Relaxed surfaces of Ba7Hf4O17 (P21/c)

Miller indices refer to the conventional cell with roughly a = 25.1 Å, b = 5.9 Å, c = 5.9 Å, beta = 96.7°. A slab's termination, or an adsorbate's site, needn't be the most stable one. Unless it was free, the lattice is the bulk crystal's, which may come from another functional.

A (100) slab (14 Ba, 8 Hf and 34 O atoms), relaxed in r2SCAN+rVV10 with the first 34 atoms held:
56
Lattice="5.8529 0 0 0 5.8491 0 0 0 39.3159" pbc="T T F"
O 0.052 0.436 12.332
O 2.874 3.361 12.332
O 2.932 0.462 14.652
O 5.847 3.387 14.652
Ba 5.848 0.468 14.837
Ba 2.931 3.393 14.837
Hf 2.926 0.469 16.734
Hf 0 3.393 16.734
O 1.466 1.934 16.771
O 4.388 1.933 16.779
O 1.46 4.859 16.771
O 4.392 4.858 16.779
Ba 0 0.468 18.878
O 2.923 0.467 18.854
O 0.004 3.392 18.854
Ba 2.927 3.393 18.878
Hf 2.926 0.468 20.941
O 1.463 1.93 20.947
O 4.39 1.93 20.944
Hf 0 3.392 20.941
O 1.463 4.855 20.947
O 4.39 4.855 20.944
Ba 0 0.468 23.034
O 2.926 0.468 23.034
O 0 3.392 23.034
Ba 2.926 3.392 23.034
Hf 2.927 0.468 25.127
O 1.463 1.93 25.124
O 4.39 1.93 25.121
Hf 0 3.392 25.127
O 1.463 4.854 25.124
O 4.39 4.854 25.121
Ba 0 0.467 27.189
Ba 2.926 3.392 27.189
O 3.083 0.159 7.84
O 5.696 3.083 7.84
Ba 5.739 0.013 8.473
Ba 3.04 2.938 8.473
O 3.27 0.347 9.305
O 5.509 3.272 9.305
O 0.385 0.101 10.943
O 2.542 3.025 10.943
Ba 2.872 0.467 11.827
Ba 0.055 3.391 11.827
O 2.928 0.468 27.212
O 5.851 3.392 27.212
Hf 2.927 0.468 29.346
O 1.463 1.93 29.316
O 4.391 1.928 29.319
Hf 0 3.392 29.346
O 1.463 4.854 29.316
O 4.388 4.853 29.319
Ba 0.002 0.469 31.271
Ba 2.925 3.394 31.271
O 2.923 0.466 31.386
O 0.003 3.391 31.386

A (010) slab (28 Ba, 16 Hf and 68 O atoms), relaxed in r2SCAN+rVV10 with the first 48 atoms held:
112
Lattice="5.8491 0 0 -2.4569 25.8356 0 0 0 27.5056" pbc="T T F"
O 3.044 13.734 11.928
Ba 0.48 14.636 12.227
O 3.361 15.134 12.237
Ba 0 0 12.29
O 2.925 0 12.29
Hf 2.925 2.093 12.29
Ba 0 4.156 12.289
O 2.925 4.18 12.293
Hf 2.924 6.299 12.29
Ba -0.001 8.197 12.285
O 2.93 8.382 12.284
O 0.031 10.702 12.342
O 0.462 17.453 12.295
Ba 3.393 17.639 12.294
Hf 0.469 19.536 12.289
O 0.467 21.656 12.286
Ba 3.393 21.68 12.29
Hf 0.468 23.743 12.289
Ba 2.912 11.199 12.352
O 0.348 12.102 12.651
O 1.458 6.263 13.75
O 1.462 2.087 13.753
O 4.387 2.087 13.753
O 4.383 6.263 13.756
O -0.991 19.58 13.755
O 1.933 19.58 13.751
O -0.994 23.746 13.753
O 1.93 23.746 13.753
O 3.273 12.102 14.854
O 0 0 15.216
Ba 2.925 0 15.216
Hf 0 2.093 15.216
O 0.001 4.18 15.212
Ba 2.924 4.156 15.216
Hf -0.001 6.299 15.216
Ba 2.924 8.197 15.221
O 0.005 8.382 15.222
O 2.956 10.702 15.164
Ba -0.012 11.199 15.153
O 3.387 17.453 15.21
Ba 0.468 17.639 15.211
Hf 3.393 19.536 15.216
Ba 0.468 21.68 15.216
O 3.392 21.656 15.22
Hf 3.392 23.743 15.216
Ba 3.404 14.636 15.279
O 0.436 15.134 15.268
O 0.119 13.734 15.578
O 4.094 2.085 8.256
O 4.082 6.286 8.252
O -0.671 19.535 8.266
O -0.7 23.748 8.256
O 0.18 4.162 9.233
O 3.215 21.67 9.232
O 0.001 -0.001 9.32
Ba 2.925 -0.002 9.269
Ba 2.903 4.153 9.251
Ba 0.493 21.676 9.252
Hf -0.197 2.089 9.379
Hf -0.199 6.264 9.38
Ba 2.862 8.212 9.371
Ba 0.534 17.601 9.379
O 3.259 17.551 9.427
Hf 3.594 19.563 9.377
Hf -2.258 23.742 9.378
O 0.114 8.293 9.454
Ba 3.42 14.609 9.585
O 0.415 15.119 9.632
O 2.999 10.644 9.652
Ba -0.018 11.145 9.677
O 3.403 12.046 9.719
O 0.143 13.684 9.763
O 1.618 2.041 10.656
O 1.598 6.228 10.693
O 1.788 19.599 10.691
O 1.776 23.795 10.656
O 4.569 2.14 10.995
O 4.541 6.195 10.979
O -1.155 19.626 10.985
O -1.177 23.696 10.995
O 1.645 2.14 16.511
O 1.616 6.195 16.527
O 1.769 19.626 16.52
O 1.748 23.696 16.51
O 4.543 2.041 16.85
O 4.523 6.228 16.812
O -1.136 19.599 16.815
O -1.149 23.795 16.85
O 3.067 13.684 17.743
Ba 2.906 11.145 17.828
O 0.479 12.046 17.787
O 0.074 10.644 17.854
Ba 0.495 14.609 17.921
O 3.339 15.119 17.873
Hf 2.727 2.089 18.126
Hf 2.726 6.264 18.125
Ba -0.063 8.212 18.135
O 3.038 8.293 18.052
O 0.335 17.551 18.079
Ba 3.459 17.601 18.127
Hf 0.67 19.563 18.128
Hf 0.667 23.742 18.127
Ba 0.001 -0.002 18.237
O 2.925 -0.001 18.185
Ba -0.022 4.153 18.255
O 3.105 4.162 18.272
O 0.291 21.67 18.274
Ba 3.418 21.676 18.253
O 1.17 2.085 19.249
O 2.254 19.535 19.239
O 2.225 23.748 19.249
O 1.158 6.286 19.254

A (100) slab (14 Ba, 8 Hf and 34 O atoms), relaxed in r2SCAN+rVV10:
56
Lattice="5.8529 0 0 0 5.8491 0 0 0 40.0039" pbc="T T F"
O 0.33 0.021 7.926
O 2.596 2.946 7.926
Ba 2.813 0.495 8.847
Ba 0.113 3.419 8.847
O 0.092 0.363 9.343
O 2.834 3.288 9.343
O 2.924 0.462 11.615
O 0.003 3.386 11.615
Ba 5.846 0.469 11.813
Ba 2.933 3.394 11.813
Hf 2.925 0.47 13.705
O 1.466 1.935 13.748
O 4.386 1.936 13.748
Hf 0.001 3.394 13.705
O 1.461 4.86 13.748
O 4.394 4.861 13.748
O 2.926 0.468 15.822
Ba 5.852 0.469 15.847
O 0.001 3.392 15.822
Ba 2.927 3.393 15.847
Hf 2.926 0.468 17.909
O 1.464 1.931 17.914
O 4.39 1.93 17.913
Hf 0 3.393 17.909
O 1.463 4.855 17.914
O 4.39 4.855 17.913
Ba 0 0.468 20.002
O 2.926 0.468 20.002
O 0 3.392 20.002
Ba 2.926 3.392 20.002
Hf 2.927 0.467 22.095
O 1.463 1.93 22.09
O 4.39 1.929 22.09
Hf 0 3.392 22.095
O 1.463 4.854 22.09
O 4.389 4.854 22.09
Ba 0.001 0.467 24.157
O 2.927 0.468 24.182
Ba 2.926 3.391 24.157
O 5.852 3.392 24.182
Hf 2.928 0.466 26.299
O 1.459 1.924 26.256
O 4.392 1.925 26.256
Hf 5.852 3.39 26.299
O 1.467 4.848 26.256
O 4.387 4.85 26.256
Ba 0.007 0.466 28.19
Ba 2.92 3.39 28.19
O 2.929 0.474 28.389
O 5.85 3.398 28.389
O 5.76 0.572 30.661
O 3.019 3.497 30.661
Ba 3.04 0.441 31.157
Ba 5.739 3.365 31.157
O 5.523 0.914 32.078
O 3.257 3.839 32.078

A (11-2) slab (56 Ba, 32 Hf and 136 O atoms), relaxed in r2SCAN+rVV10 with the first 86 atoms held:
224
Lattice="13.0858 0 0 -6.3339 25.839 0 0 0 26.9293" pbc="T T F"
O 7.999 15.181 11.304
Ba 1.466 14.684 11.356
O 3.265 6.315 11.686
O 9.814 6.315 11.683
O 3.269 2.14 11.756
O 9.813 2.14 11.756
O -3.064 23.802 11.824
O 3.479 23.802 11.824
O -3.061 19.638 11.893
O 3.478 19.638 11.895
O -0.934 13.795 12.166
Hf -1.311 6.362 12.341
Ba 5.236 8.259 12.308
O -1.303 8.445 12.31
O 5.2 10.765 12.322
Ba -1.372 11.262 12.28
Ba 5.232 0.064 12.444
O 11.775 0.064 12.444
Hf 11.775 2.156 12.41
Ba 5.233 4.219 12.376
O 11.772 4.243 12.378
Hf 5.442 19.604 12.546
Ba -1.102 21.747 12.511
O 5.444 21.723 12.509
Hf 5.442 23.81 12.477
Ba 5.503 14.704 12.608
O -1.069 15.201 12.566
O 5.434 17.521 12.577
Ba -1.105 17.707 12.579
O 5.064 12.172 12.721
O 0.652 6.328 12.993
O 7.192 6.328 12.995
O 0.652 2.164 13.064
O 7.195 2.164 13.064
O -5.682 23.826 13.132
O 0.861 23.826 13.132
O 0.866 19.651 13.201
O 7.403 19.651 13.204
Ba 2.665 11.282 13.531
Hf 2.614 6.383 13.649
Ba 9.153 8.28 13.62
O 2.612 8.466 13.623
O 9.218 10.785 13.583
Hf 2.615 2.177 13.718
Ba 9.157 4.24 13.684
O 2.618 4.264 13.683
O 9.637 12.187 13.705
O 2.614 0.085 13.752
Ba 9.157 0.085 13.752
O 2.344 13.821 13.798
O -3.723 21.744 13.82
Ba 2.824 21.769 13.819
Hf -3.72 23.831 13.786
O 2.763 15.223 13.92
O -3.717 17.543 13.88
Ba 2.828 17.728 13.883
Hf -3.719 19.625 13.854
Ba 9.316 14.726 13.972
O 4.578 6.358 14.299
O 11.115 6.358 14.302
O 4.577 2.182 14.371
O 11.12 2.182 14.372
O -1.757 23.845 14.44
O 4.786 23.845 14.439
O -1.757 19.68 14.511
O 4.789 19.68 14.509
O 6.917 13.837 14.782
Ba 0 8.302 14.924
O 6.547 8.487 14.926
O -0.036 10.807 14.938
Ba 6.478 11.304 14.895
Hf 6.539 2.199 15.026
Ba -0.003 4.261 14.992
O 6.536 4.285 14.994
Hf 6.539 6.404 14.957
Ba -0.003 0.106 15.059
O 6.539 0.106 15.059
O 0.209 21.766 15.125
Ba 6.748 21.79 15.127
Hf 0.206 23.852 15.093
Ba 0.267 14.747 15.224
O 6.781 15.244 15.181
O 0.198 17.564 15.193
Ba 6.745 17.749 15.195
Hf 0.206 19.646 15.162
O -0.171 12.214 15.337
O -0.945 7.287 7.78
O -0.477 3.944 8.036
O 4.905 19.594 8.04
O -1.316 23.729 8.029
O -1.355 19.451 8.102
O 4.866 23.762 8.06
O 12.961 0.154 8.377
Hf 0.047 5.865 8.47
Ba 0.063 21.555 8.523
Hf 0.146 2.056 8.623
Hf 6.71 23.672 8.633
Ba 0.232 25.565 8.586
Ba 6.777 4.138 8.661
Ba 6.527 8.337 8.669
Hf 6.722 19.502 8.734
O 6.787 21.681 8.688
Ba 0.124 17.535 8.785
O 6.344 10.745 8.865
O 6.656 17.456 8.941
O 1.919 6.224 9.031
O 6.338 12.177 9.005
O 8.52 2.254 9.133
O 8.474 6.249 9.06
Ba 6.468 14.815 9.099
O 1.956 2.283 9.195
O 1.986 19.562 9.235
O 1.981 23.791 9.178
O -4.385 23.901 9.244
O -4.375 19.573 9.319
Ba 3.95 21.648 9.336
O 4.104 4.181 9.448
O -0.063 15.187 9.371
Ba 10.476 8.138 9.564
O 4.103 8.191 9.576
Ba 4.014 25.579 9.618
O 4.01 0.147 9.731
Hf -2.396 23.701 9.656
Ba 10.31 4.103 9.835
Hf 3.827 6.234 9.805
Ba 4.03 17.859 9.804
Hf -2.409 19.51 9.775
Hf 3.887 2.104 9.904
O -2.322 21.686 9.924
Ba 3.988 11.465 9.991
O 10.293 10.619 10.106
Ba -2.272 14.739 10.14
O 5.861 6.18 10.224
O -2.823 12.052 10.211
O -2.334 17.469 10.155
O 5.885 2.185 10.286
O -0.664 6.088 10.293
O 4.259 13.945 10.303
O 4.206 15.391 10.252
O 12.401 2.224 10.358
O 6.173 23.892 10.537
O 6.14 19.644 10.628
O -0.499 19.627 10.733
O -0.51 23.896 10.663
O 7.695 8.393 10.925
Hf 7.862 6.324 11.026
Ba 7.898 11.276 11.023
O 7.835 0.045 11.11
Hf 7.882 2.051 11.075
O 7.81 4.222 11.066
Ba 1.297 8.29 11.073
Ba -4.91 21.678 11.095
Hf 1.485 23.71 11.118
Ba -4.95 25.705 11.116
O 1.553 10.655 11.167
O 1.712 12.096 11.236
Ba 8.149 17.698 11.209
Hf 1.483 19.577 11.174
O 1.488 21.697 11.243
Ba 1.264 4.173 11.275
O 7.603 13.783 11.298
O 1.515 17.516 11.361
O 8.545 6.367 15.44
O 8.564 2.096 15.533
O 1.889 2.082 15.646
O 1.931 6.334 15.552
O 3.84 11.24 15.823
O -4.359 19.87 15.939
O -4.374 23.752 15.86
O 2.176 23.768 15.905
O 10.303 8.554 16.04
Ba -2.592 11.209 16.021
O 2.19 19.77 15.963
O -2.539 13.933 16.142
O 10.422 4.301 16.244
Ba -2.27 21.881 16.334
Hf 4.163 23.887 16.292
Hf 10.499 6.446 16.392
Ba 4.027 8.209 16.411
Ba 4.119 14.324 16.383
O -2.7 15.381 16.353
Hf 4.212 19.757 16.388
O 4.042 25.828 16.444
Hf 10.498 2.278 16.499
Ba 4.059 0.389 16.595
Ba -2.398 17.863 16.579
O 3.983 17.81 16.669
O -0.63 6.475 16.85
O 3.964 21.795 16.754
O 12.468 2.024 16.935
Ba 4.151 4.347 16.88
O 6.089 6.474 16.938
O 6.071 2.162 17.001
O 7.853 11.385 16.972
O 6.096 23.711 17.042
Ba 1.514 11.129 17.14
O -0.387 19.725 17.145
O -0.444 23.692 17.061
O 1.415 8.554 17.201
O 4.325 10.909 17.172
O 1.75 13.721 17.243
O 6.148 19.779 17.154
Hf 1.355 6.478 17.438
Ba 7.982 8.342 17.373
Ba 8.165 14.124 17.359
O 1.818 15.175 17.373
Hf 1.352 2.323 17.543
O 1.279 4.313 17.473
Ba 1.568 17.587 17.487
Ba 7.837 0.433 17.589
Ba 7.995 4.394 17.56
Ba 1.251 21.832 17.564
Hf -5.168 23.911 17.619
Hf 8.016 20.061 17.763
O -4.876 25.799 17.848
O 9.416 6.514 18.044
O 3.192 2.218 18.128
O 9.406 2.247 18.133
O 3.177 6.459 18.119
O 5.852 13.676 18.085
O 8.59 11.57 18.24
O -4.558 21.995 18.18
O -4.161 18.563 18.417
Ba 6.014 11.576 18.889

A (11-2) slab (56 Ba, 32 Hf and 136 O atoms), relaxed in r2SCAN+rVV10 with the first 82 atoms held:
224
Lattice="13.0858 0 0 -6.3339 25.839 0 0 0 26.263" pbc="T T F"
O 1.304 0.148 11.204
Ba 7.847 0.148 11.204
Hf -5.03 23.895 11.237
O 1.546 15.286 11.326
O 8.048 17.606 11.337
Ba 1.509 17.792 11.339
Hf 8.056 19.689 11.306
O -5.027 21.808 11.269
Ba 1.513 21.832 11.271
Ba 8.117 14.789 11.368
O 7.679 12.256 11.481
O 3.266 2.249 11.824
O 9.809 2.249 11.824
O 3.267 6.413 11.753
O 9.806 6.413 11.754
O -3.068 23.911 11.892
O 3.476 23.911 11.892
O -3.069 19.736 11.964
O 3.48 19.736 11.961
O -1.253 10.87 12.343
Ba 5.28 11.367 12.291
O 5.232 4.349 12.443
Ba 11.771 4.325 12.444
Hf 5.229 6.468 12.409
Ba -1.318 8.365 12.38
O 5.226 8.551 12.383
O 5.229 0.169 12.512
Ba 11.772 0.169 12.512
Hf 5.229 2.262 12.477
O -0.835 12.272 12.465
Hf -1.105 23.916 12.546
O 4.959 13.906 12.558
O -1.102 17.627 12.64
Ba 5.442 17.813 12.643
Hf -1.105 19.71 12.614
O -1.109 21.829 12.58
Ba 5.438 21.853 12.579
Ba -1.156 14.811 12.732
O 5.377 15.308 12.68
O 0.648 2.267 13.132
O 7.191 2.267 13.131
O 0.644 6.442 13.062
O 7.192 6.442 13.059
O -5.685 23.929 13.199
O 0.858 23.929 13.2
O 0.857 19.765 13.27
O 7.404 19.765 13.269
O 9.531 13.922 13.542
Hf 9.153 6.489 13.717
Ba 2.615 8.386 13.684
O 9.162 8.572 13.686
O 2.578 10.892 13.697
Ba 9.092 11.389 13.655
Ba 2.611 0.191 13.819
O 9.154 0.191 13.819
Hf 9.154 2.283 13.786
Ba 2.611 4.346 13.752
O 9.151 4.37 13.754
O -3.69 15.328 13.941
Hf 2.821 19.731 13.922
Ba -3.723 21.875 13.887
O 2.823 21.85 13.885
Hf 2.82 23.937 13.853
Ba 2.882 14.831 13.984
O 2.812 17.649 13.953
Ba -3.727 17.834 13.955
O 2.443 12.299 14.097
O 4.573 2.291 14.439
O 11.116 2.291 14.439
O 4.57 6.455 14.37
O 11.117 6.455 14.368
O -1.76 23.953 14.507
O 4.783 23.953 14.508
O -1.756 19.778 14.577
O 4.782 19.778 14.58
Ba 0.044 11.409 14.907
Hf -0.007 6.51 15.025
Ba 6.532 8.408 14.996
O -0.01 8.593 14.999
O 6.597 10.912 14.959
O -0.003 4.391 15.059
Ba 6.536 4.367 15.06
O 5.715 7.548 7.874
O 11.573 2.205 8.036
O 6.101 4.126 8.145
O -1.637 19.674 8.11
O 5.147 23.828 8.134
O -1.653 23.875 8.086
O 5.14 19.659 8.203
O 6.37 0.302 8.481
Ba 6.62 25.741 8.517
Ba 0.058 4.026 8.59
Hf 6.629 6.051 8.554
Hf 6.689 2.19 8.695
Ba 6.583 21.777 8.721
Hf 0.165 23.771 8.734
Ba 0.025 8.44 8.759
Ba 6.7 17.9 8.795
Hf 0.16 19.627 8.825
O 0.236 21.784 8.839
O -0.071 10.864 8.899
Ba 6.353 11.715 8.941
O 2.009 6.432 9.137
O 8.49 6.459 9.08
O -0.114 12.32 9.062
O 6.619 13.976 9.108
Ba -0.1 15.005 9.15
O 0.088 17.541 9.071
O 1.974 2.338 9.207
O 6.686 15.418 9.199
O 8.484 2.336 9.281
O -4.545 19.683 9.344
Ba -2.657 21.776 9.302
O -4.535 23.926 9.283
O 2.114 24.063 9.365
O 2.131 19.627 9.456
Ba 3.899 8.144 9.644
Ba -2.597 25.68 9.557
Hf 10.557 2.147 9.687
O 10.506 4.377 9.805
O 10.65 8.433 9.794
Ba -2.545 17.986 9.796
Hf 4.1 23.849 9.783
Ba 3.736 4.185 9.871
Hf 10.391 6.377 9.889
Hf 4.103 19.679 9.862
O 10.577 0.169 9.987
O 4.186 10.652 9.957
Ba -2.284 11.539 10.066
O 4.132 12.127 10.061
O 4.161 21.793 10.083
O -0.661 6.343 10.232
Ba 4.242 15.019 10.191
O 4.255 17.566 10.265
O 5.897 6.268 10.367
O -2.44 14.004 10.387
O 5.878 2.348 10.468
O -2.384 15.468 10.508
O 12.41 2.357 10.639
O -0.405 23.999 10.635
O 1.761 14 10.654
O -0.438 19.743 10.726
O 6.042 23.925 10.783
O 6.05 19.726 10.857
O 1.214 8.525 11.005
Ba 1.495 11.445 10.993
Hf 1.297 2.161 11.114
Hf 1.309 6.391 11.052
O 7.851 10.844 11.072
O 1.324 4.34 11.16
Ba 7.87 8.344 11.153
Ba 7.98 4.199 11.254
O 6.863 12.34 15.026
Ba 0.249 21.909 14.955
Ba 6.599 0.28 15.08
Hf -0.03 2.377 15.096
Ba 0.218 17.813 15.139
Hf 6.707 24.015 15.122
O 0.077 0.203 15.154
Hf 6.726 19.764 15.213
O 6.771 21.877 15.231
Ba 6.542 14.827 15.318
O 0.214 15.388 15.428
O 6.82 17.685 15.392
O 2.009 6.389 15.504
O 0.001 13.943 15.533
O 8.457 6.436 15.633
O 8.373 2.18 15.75
O 2.005 2.228 15.9
O -2.678 12.152 15.918
O 2.186 23.875 15.926
O 10.452 10.694 16.027
Ba 3.981 11.228 16.006
O -4.361 19.906 16.049
O 2.198 19.999 15.998
O -4.371 23.918 15.962
O 3.757 8.637 16.121
O 4.085 13.953 16.218
Ba -2.635 14.623 16.228
Hf 4.024 2.335 16.32
O 3.891 15.404 16.439
Ba 4.278 21.994 16.41
Hf -2.381 23.987 16.361
O 3.861 4.306 16.451
Hf 3.929 6.578 16.473
Ba 10.577 8.215 16.494
Hf -2.324 19.861 16.45
Ba 10.521 0.505 16.633
O 3.739 0.133 16.669
O -2.593 17.907 16.703
Ba 4.116 17.996 16.682
O -2.599 21.934 16.812
Ba 10.584 4.445 16.934
O 5.879 6.548 16.92
O -0.417 6.505 17.025
O 1.495 11.42 16.983
O 5.849 2.073 17.076
O -0.501 2.215 17.072
Ba 8.177 11.256 17.146
O -0.46 23.837 17.08
O 6.145 23.942 17.147
O 8.178 13.921 17.213
O -0.416 19.881 17.227
O 6.1 19.869 17.206
O 7.941 8.655 17.282
Ba 1.808 13.913 17.447
O 8.174 15.374 17.394
Ba 1.087 0.319 17.528
O 7.754 4.392 17.543
Ba 1.317 4.666 17.545
Hf 7.867 6.604 17.521
Ba 1.428 8.563 17.475
Ba 8.057 17.777 17.601
Ba -5.282 21.952 17.591
Hf 7.865 2.42 17.65
Hf 1.355 24.007 17.665
Hf 1.45 20.197 17.801
O 7.981 0.056 17.935
O 2.83 6.625 18.111
O 2.46 11.534 18.099
O 9.698 2.321 18.216
O 9.673 6.482 18.21
O 1.979 22.117 18.253
O 2.382 18.72 18.485
